Relaxed structures from a DFT study of IrI3 adsorbed on Si-terminated IrSi(011) (axes b < a < c)

They can include metastable forms and reference structures, such as a clean host or a free molecule. Learned potentials proposed many of the starting structures, and made any amorphous part.

A slab (I3Ir49Si48), relaxed in rev-vdW-DF2 with the first 48 atoms held:
100
Lattice="13.176 0 0 -5.5698 11.9409 0 0 0 22.5" pbc="T T F"
Si 6.923 2.416 6
Si -0.296 2.818 6
Si 2.237 5.401 6
Si 8.194 5.803 6
Si -2.449 8.386 6
Si 3.507 8.788 6
Si 6.04 11.371 6
Si -1.179 11.774 6
Ir 0.398 0.6 6.788
Ir 4.62 2.107 6.788
Ir 8.888 3.585 6.788
Ir -0.066 5.092 6.788
Ir 4.201 6.571 6.788
Ir 8.423 8.078 6.788
Ir -0.485 9.556 6.788
Ir 3.737 11.063 6.788
Ir 6.696 0.194 7.05
Ir 10.963 1.672 7.05
Ir 2.009 3.179 7.05
Ir 6.277 4.657 7.05
Ir -2.677 6.164 7.05
Ir 1.59 7.643 7.05
Ir 5.812 9.15 7.05
Ir -3.096 10.628 7.05
Si 2.703 0.961 7.837
Si 8.66 1.364 7.837
Si 11.193 3.947 7.837
Si 3.973 4.349 7.837
Si 6.506 6.932 7.837
Si -0.713 7.334 7.837
Si 1.82 9.917 7.837
Si 7.777 10.319 7.837
Si 12.434 0.724 8.916
Si 5.215 1.126 8.916
Si 7.747 3.709 8.916
Si 0.528 4.111 8.916
Si 3.061 6.694 8.916
Si 9.018 7.096 8.916
Si -1.625 9.68 8.916
Si 4.331 10.082 8.916
Ir 10.131 0.415 9.704
Ir 1.222 1.894 9.704
Ir 5.444 3.401 9.704
Ir 9.712 4.879 9.704
Ir 0.758 6.386 9.704
Ir 5.025 7.864 9.704
Ir -3.929 9.371 9.704
Ir 0.339 10.849 9.704
Ir 7.528 1.502 9.926
Ir -1.38 2.969 9.918
Ir 2.835 4.482 9.908
Ir 7.114 5.953 9.903
Ir -1.85 7.499 9.948
Ir 2.451 8.951 9.89
Ir 6.633 10.461 9.909
Ir -2.258 11.927 9.889
Si 0.205 8.61 10.643
Si 3.52 2.257 10.732
Si -1.165 5.254 10.721
Si 4.814 5.635 10.729
Si 7.288 8.246 10.727
Si -4.562 11.607 10.728
Si 9.512 2.64 10.77
Si 2.615 11.226 10.767
Si 0.076 2.089 11.888
Si 6.14 2.458 11.894
Si 8.595 5.083 11.895
Si 1.419 5.445 11.892
Si 3.897 8.095 11.882
Si -3.349 8.471 11.874
Si -0.764 11.058 11.891
Si 5.212 11.431 11.902
Ir 2.136 3.228 12.546
Ir -2.582 6.246 12.505
Ir 1.563 7.774 12.485
Ir -3.101 10.812 12.506
Ir 6.821 0.241 12.627
Ir 10.951 1.822 12.62
Ir 6.273 4.811 12.567
Ir -1.088 8.79 12.571
Ir 5.942 9.216 12.588
Ir -0.514 4.299 12.74
Ir 7.959 7.287 12.748
Ir 4.181 1.315 12.798
Ir 8.371 2.867 12.818
Ir 3.665 5.84 12.781
Ir 3.262 10.259 12.815
Ir 7.46 11.78 12.788
Si 1.835 1.012 13.413
Si 4.394 3.598 13.387
Si 5.638 7.007 13.423
Si 9.068 0.604 13.454
Si 10.359 4.053 13.53
Si 0.899 9.883 13.521
Si -0.232 6.56 13.572
Si 8.194 9.572 13.553
Ir -1.837 7.506 14.868
I 10.393 5.277 15.925
I -4.21 9.08 15.94
I -0.204 9.346 15.953

A slab (I3Ir49Si48), relaxed in rev-vdW-DF2 with the first 48 atoms held:
100
Lattice="13.176 0 0 -5.5698 11.9409 0 0 0 22.5" pbc="T T F"
Si 6.923 2.416 6
Si -0.296 2.818 6
Si 2.237 5.401 6
Si 8.194 5.803 6
Si -2.449 8.386 6
Si 3.507 8.788 6
Si 6.04 11.371 6
Si -1.179 11.774 6
Ir 0.398 0.6 6.788
Ir 4.62 2.107 6.788
Ir 8.888 3.585 6.788
Ir -0.066 5.092 6.788
Ir 4.201 6.571 6.788
Ir 8.423 8.078 6.788
Ir -0.485 9.556 6.788
Ir 3.737 11.063 6.788
Ir 6.696 0.194 7.05
Ir 10.963 1.672 7.05
Ir 2.009 3.179 7.05
Ir 6.277 4.657 7.05
Ir -2.677 6.164 7.05
Ir 1.59 7.643 7.05
Ir 5.812 9.15 7.05
Ir -3.096 10.628 7.05
Si 2.703 0.961 7.837
Si 8.66 1.364 7.837
Si 11.193 3.947 7.837
Si 3.973 4.349 7.837
Si 6.506 6.932 7.837
Si -0.713 7.334 7.837
Si 1.82 9.917 7.837
Si 7.777 10.319 7.837
Si 12.434 0.724 8.916
Si 5.215 1.126 8.916
Si 7.747 3.709 8.916
Si 0.528 4.111 8.916
Si 3.061 6.694 8.916
Si 9.018 7.096 8.916
Si -1.625 9.68 8.916
Si 4.331 10.082 8.916
Ir 10.131 0.415 9.704
Ir 1.222 1.894 9.704
Ir 5.444 3.401 9.704
Ir 9.712 4.879 9.704
Ir 0.758 6.386 9.704
Ir 5.025 7.864 9.704
Ir -3.929 9.371 9.704
Ir 0.339 10.849 9.704
Ir 3.322 0.029 9.947
Ir 7.51 1.487 9.905
Ir -1.378 2.978 9.903
Ir 2.836 4.484 9.92
Ir 7.12 5.975 9.927
Ir -1.849 7.473 9.919
Ir 2.427 8.948 9.909
Ir 6.641 10.459 9.919
Si 9.488 2.652 10.728
Si -1.171 5.252 10.742
Si 4.82 5.64 10.729
Si 7.31 8.253 10.749
Si 0.14 8.611 10.738
Si 2.65 11.217 10.75
Si -4.56 11.614 10.739
Si 3.5 2.295 10.799
Si 6.101 2.452 11.8
Si -0.777 11.041 11.836
Si 0.116 2.14 11.872
Si 8.608 5.113 11.871
Si 1.448 5.452 11.881
Si 3.913 8.131 11.893
Si -3.244 8.457 11.878
Si 5.236 11.444 11.897
Ir 10.957 1.849 12.532
Ir 6.293 4.764 12.523
Ir 6.817 0.282 12.615
Ir -2.526 6.238 12.592
Ir 1.606 7.816 12.579
Ir 5.959 9.232 12.612
Ir -3.102 10.79 12.572
Ir 2.209 3.238 12.674
Ir 4.208 1.216 12.836
Ir 8.366 2.872 12.828
Ir -0.486 4.315 12.801
Ir 3.681 5.858 12.766
Ir 7.998 7.3 12.793
Ir -1.002 8.843 12.791
Ir 3.305 10.325 12.833
Ir 7.475 11.832 12.798
Si 1.821 1.051 13.444
Si 10.353 4.014 13.43
Si -0.267 6.599 13.412
Si 5.671 6.979 13.391
Si 8.213 9.587 13.42
Si 0.973 9.999 13.456
Si 9.137 0.656 13.573
Si 4.318 3.753 13.698
Ir 6.085 2.307 14.374
I 4.578 0.367 15.586
I 8.291 1.56 15.954
I 5.069 4.167 16.249

A slab (I3Ir49Si48), relaxed in rev-vdW-DF2 with the first 48 atoms held:
100
Lattice="13.176 0 0 -5.5698 11.9409 0 0 0 22.5" pbc="T T F"
Si 6.923 2.416 6
Si -0.296 2.818 6
Si 2.237 5.401 6
Si 8.194 5.803 6
Si -2.449 8.386 6
Si 3.507 8.788 6
Si 6.04 11.371 6
Si -1.179 11.774 6
Ir 0.398 0.6 6.788
Ir 4.62 2.107 6.788
Ir 8.888 3.585 6.788
Ir -0.066 5.092 6.788
Ir 4.201 6.571 6.788
Ir 8.423 8.078 6.788
Ir -0.485 9.556 6.788
Ir 3.737 11.063 6.788
Ir 6.696 0.194 7.05
Ir 10.963 1.672 7.05
Ir 2.009 3.179 7.05
Ir 6.277 4.657 7.05
Ir -2.677 6.164 7.05
Ir 1.59 7.643 7.05
Ir 5.812 9.15 7.05
Ir -3.096 10.628 7.05
Si 2.703 0.961 7.837
Si 8.66 1.364 7.837
Si 11.193 3.947 7.837
Si 3.973 4.349 7.837
Si 6.506 6.932 7.837
Si -0.713 7.334 7.837
Si 1.82 9.917 7.837
Si 7.777 10.319 7.837
Si 12.434 0.724 8.916
Si 5.215 1.126 8.916
Si 7.747 3.709 8.916
Si 0.528 4.111 8.916
Si 3.061 6.694 8.916
Si 9.018 7.096 8.916
Si -1.625 9.68 8.916
Si 4.331 10.082 8.916
Ir 10.131 0.415 9.704
Ir 1.222 1.894 9.704
Ir 5.444 3.401 9.704
Ir 9.712 4.879 9.704
Ir 0.758 6.386 9.704
Ir 5.025 7.864 9.704
Ir -3.929 9.371 9.704
Ir 0.339 10.849 9.704
Ir 7.529 1.508 9.934
Ir -1.377 2.97 9.911
Ir 2.836 4.484 9.899
Ir 7.109 5.96 9.915
Ir -1.823 7.495 9.948
Ir 2.435 8.95 9.915
Ir 6.628 10.447 9.91
Ir -2.265 11.914 9.873
Si 3.525 2.248 10.719
Si 9.516 2.647 10.737
Si -1.157 5.245 10.719
Si 4.81 5.64 10.733
Si 0.178 8.614 10.744
Si -4.603 11.63 10.72
Si 7.277 8.243 10.762
Si 2.63 11.227 10.76
Si -3.318 8.394 11.818
Si -0.768 11.066 11.796
Si 0.098 2.085 11.901
Si 6.115 2.471 11.88
Si 8.565 5.098 11.877
Si 1.439 5.472 11.876
Si 3.908 8.107 11.898
Si 5.263 11.414 11.912
Ir -3.064 10.742 12.43
Ir 2.159 3.224 12.509
Ir -2.537 6.196 12.535
Ir 6.79 0.24 12.586
Ir 10.968 1.805 12.579
Ir 6.262 4.805 12.581
Ir 1.558 7.83 12.623
Ir -1.111 8.798 12.725
Ir 5.97 9.221 12.654
Ir 4.17 1.298 12.822
Ir 8.36 2.851 12.778
Ir -0.49 4.292 12.773
Ir 3.665 5.854 12.785
Ir 7.986 7.288 12.798
Ir 3.279 10.273 12.808
Ir 7.526 11.786 12.841
Si 9.063 0.612 13.418
Si 4.369 3.602 13.406
Si 10.341 4.007 13.401
Si -0.295 6.579 13.418
Si 5.643 7.003 13.431
Si 1.85 1.056 13.537
Si 8.283 9.559 13.545
Si 0.996 9.957 13.648
Ir -1.166 10.865 14.398
I -3.016 9.197 15.626
I 3.116 0.854 15.927
I 0.856 10.246 16.269

A slab (I3Ir49Si48), relaxed in rev-vdW-DF2 with the first 48 atoms held:
100
Lattice="13.176 0 0 -5.5698 11.9409 0 0 0 22.5" pbc="T T F"
Si 6.923 2.416 6
Si -0.296 2.818 6
Si 2.237 5.401 6
Si 8.194 5.803 6
Si -2.449 8.386 6
Si 3.507 8.788 6
Si 6.04 11.371 6
Si -1.179 11.774 6
Ir 0.398 0.6 6.788
Ir 4.62 2.107 6.788
Ir 8.888 3.585 6.788
Ir -0.066 5.092 6.788
Ir 4.201 6.571 6.788
Ir 8.423 8.078 6.788
Ir -0.485 9.556 6.788
Ir 3.737 11.063 6.788
Ir 6.696 0.194 7.05
Ir 10.963 1.672 7.05
Ir 2.009 3.179 7.05
Ir 6.277 4.657 7.05
Ir -2.677 6.164 7.05
Ir 1.59 7.643 7.05
Ir 5.812 9.15 7.05
Ir -3.096 10.628 7.05
Si 2.703 0.961 7.837
Si 8.66 1.364 7.837
Si 11.193 3.947 7.837
Si 3.973 4.349 7.837
Si 6.506 6.932 7.837
Si -0.713 7.334 7.837
Si 1.82 9.917 7.837
Si 7.777 10.319 7.837
Si 12.434 0.724 8.916
Si 5.215 1.126 8.916
Si 7.747 3.709 8.916
Si 0.528 4.111 8.916
Si 3.061 6.694 8.916
Si 9.018 7.096 8.916
Si -1.625 9.68 8.916
Si 4.331 10.082 8.916
Ir 10.131 0.415 9.704
Ir 1.222 1.894 9.704
Ir 5.444 3.401 9.704
Ir 9.712 4.879 9.704
Ir 0.758 6.386 9.704
Ir 5.025 7.864 9.704
Ir -3.929 9.371 9.704
Ir 0.339 10.849 9.704
Ir 7.529 1.508 9.933
Ir -1.377 2.97 9.911
Ir 2.835 4.484 9.899
Ir 7.109 5.96 9.915
Ir -1.823 7.494 9.948
Ir 2.435 8.949 9.915
Ir 6.628 10.446 9.909
Ir -2.266 11.914 9.872
Si 3.525 2.247 10.72
Si 9.515 2.647 10.737
Si -1.157 5.244 10.719
Si 4.81 5.64 10.733
Si 0.178 8.615 10.743
Si -4.604 11.631 10.719
Si 7.277 8.243 10.762
Si 2.631 11.227 10.76
Si -3.319 8.392 11.818
Si -0.769 11.066 11.796
Si 0.098 2.085 11.901
Si 6.114 2.47 11.88
Si 8.565 5.097 11.876
Si 1.439 5.471 11.875
Si 3.907 8.107 11.898
Si 5.262 11.412 11.912
Ir -3.066 10.741 12.427
Ir 2.16 3.223 12.508
Ir -2.538 6.195 12.535
Ir 6.792 0.239 12.582
Ir 10.967 1.804 12.578
Ir 6.261 4.804 12.581
Ir 1.557 7.829 12.622
Ir -1.112 8.798 12.724
Ir 5.969 9.22 12.653
Ir 4.17 1.296 12.823
Ir 8.359 2.85 12.779
Ir -0.49 4.291 12.774
Ir 3.665 5.853 12.785
Ir 7.985 7.287 12.797
Ir 3.278 10.273 12.808
Ir 7.525 11.785 12.84
Si 9.063 0.611 13.418
Si 4.368 3.6 13.406
Si 10.341 4.006 13.401
Si -0.296 6.579 13.418
Si 5.642 7.002 13.431
Si 1.849 1.055 13.536
Si 8.283 9.559 13.545
Si 0.993 9.958 13.645
Ir -1.173 10.862 14.4
I -3.029 9.198 15.628
I 3.111 0.851 15.926
I 0.847 10.237 16.267

A slab (I3Ir49Si48), relaxed in rev-vdW-DF2 with the first 48 atoms held:
100
Lattice="13.176 0 0 -5.5698 11.9409 0 0 0 22.5" pbc="T T F"
Si 6.923 2.416 6
Si -0.296 2.818 6
Si 2.237 5.401 6
Si 8.194 5.803 6
Si -2.449 8.386 6
Si 3.507 8.788 6
Si 6.04 11.371 6
Si -1.179 11.774 6
Ir 0.398 0.6 6.788
Ir 4.62 2.107 6.788
Ir 8.888 3.585 6.788
Ir -0.066 5.092 6.788
Ir 4.201 6.571 6.788
Ir 8.423 8.078 6.788
Ir -0.485 9.556 6.788
Ir 3.737 11.063 6.788
Ir 6.696 0.194 7.05
Ir 10.963 1.672 7.05
Ir 2.009 3.179 7.05
Ir 6.277 4.657 7.05
Ir -2.677 6.164 7.05
Ir 1.59 7.643 7.05
Ir 5.812 9.15 7.05
Ir -3.096 10.628 7.05
Si 2.703 0.961 7.837
Si 8.66 1.364 7.837
Si 11.193 3.947 7.837
Si 3.973 4.349 7.837
Si 6.506 6.932 7.837
Si -0.713 7.334 7.837
Si 1.82 9.917 7.837
Si 7.777 10.319 7.837
Si 12.434 0.724 8.916
Si 5.215 1.126 8.916
Si 7.747 3.709 8.916
Si 0.528 4.111 8.916
Si 3.061 6.694 8.916
Si 9.018 7.096 8.916
Si -1.625 9.68 8.916
Si 4.331 10.082 8.916
Ir 10.131 0.415 9.704
Ir 1.222 1.894 9.704
Ir 5.444 3.401 9.704
Ir 9.712 4.879 9.704
Ir 0.758 6.386 9.704
Ir 5.025 7.864 9.704
Ir -3.929 9.371 9.704
Ir 0.339 10.849 9.704
Ir 7.512 1.491 9.91
Ir 11.794 2.959 9.873
Ir 2.843 4.493 9.935
Ir 7.113 5.955 9.911
Ir -1.851 7.469 9.899
Ir 2.423 8.946 9.915
Ir 6.667 10.48 9.948
Ir -2.252 11.935 9.915
Si 9.457 2.675 10.72
Si -1.162 5.233 10.72
Si 4.83 5.632 10.737
Si 7.332 8.23 10.719
Si 0.124 8.625 10.733
Si -4.508 11.6 10.743
Si 3.513 2.272 10.762
Si 2.59 11.228 10.762
Si 0.116 2.11 11.795
Si 5.171 11.379 11.818
Si 6.145 2.458 11.912
Si 8.588 5.07 11.901
Si 1.428 5.456 11.88
Si 3.879 8.083 11.877
Si -3.247 8.457 11.876
Si -0.778 11.093 11.899
Ir 10.996 1.786 12.429
Ir -2.527 6.21 12.51
Ir 5.952 9.181 12.534
Ir 2.102 3.225 12.589
Ir 6.281 4.79 12.579
Ir 1.576 7.79 12.581
Ir -3.128 10.815 12.623
Ir 6.853 0.265 12.654
Ir 7.378 11.783 12.725
Ir 4.162 1.318 12.809
Ir 8.409 2.83 12.841
Ir -0.516 4.283 12.822
Ir 3.673 5.836 12.778
Ir 8 7.277 12.773
Ir -1.021 8.839 12.785
Ir 3.299 10.274 12.797
Si 4.377 3.597 13.419
Si -0.318 6.588 13.407
Si 5.654 6.992 13.402
Si 8.194 9.565 13.418
Si 0.956 9.988 13.431
Si 9.166 0.604 13.544
Si 10.34 4.041 13.537
Si 1.879 1.001 13.647
Ir -0.283 1.907 14.398
I 11.039 0.243 15.626
I -1.568 3.841 15.927
I 1.737 1.287 16.269
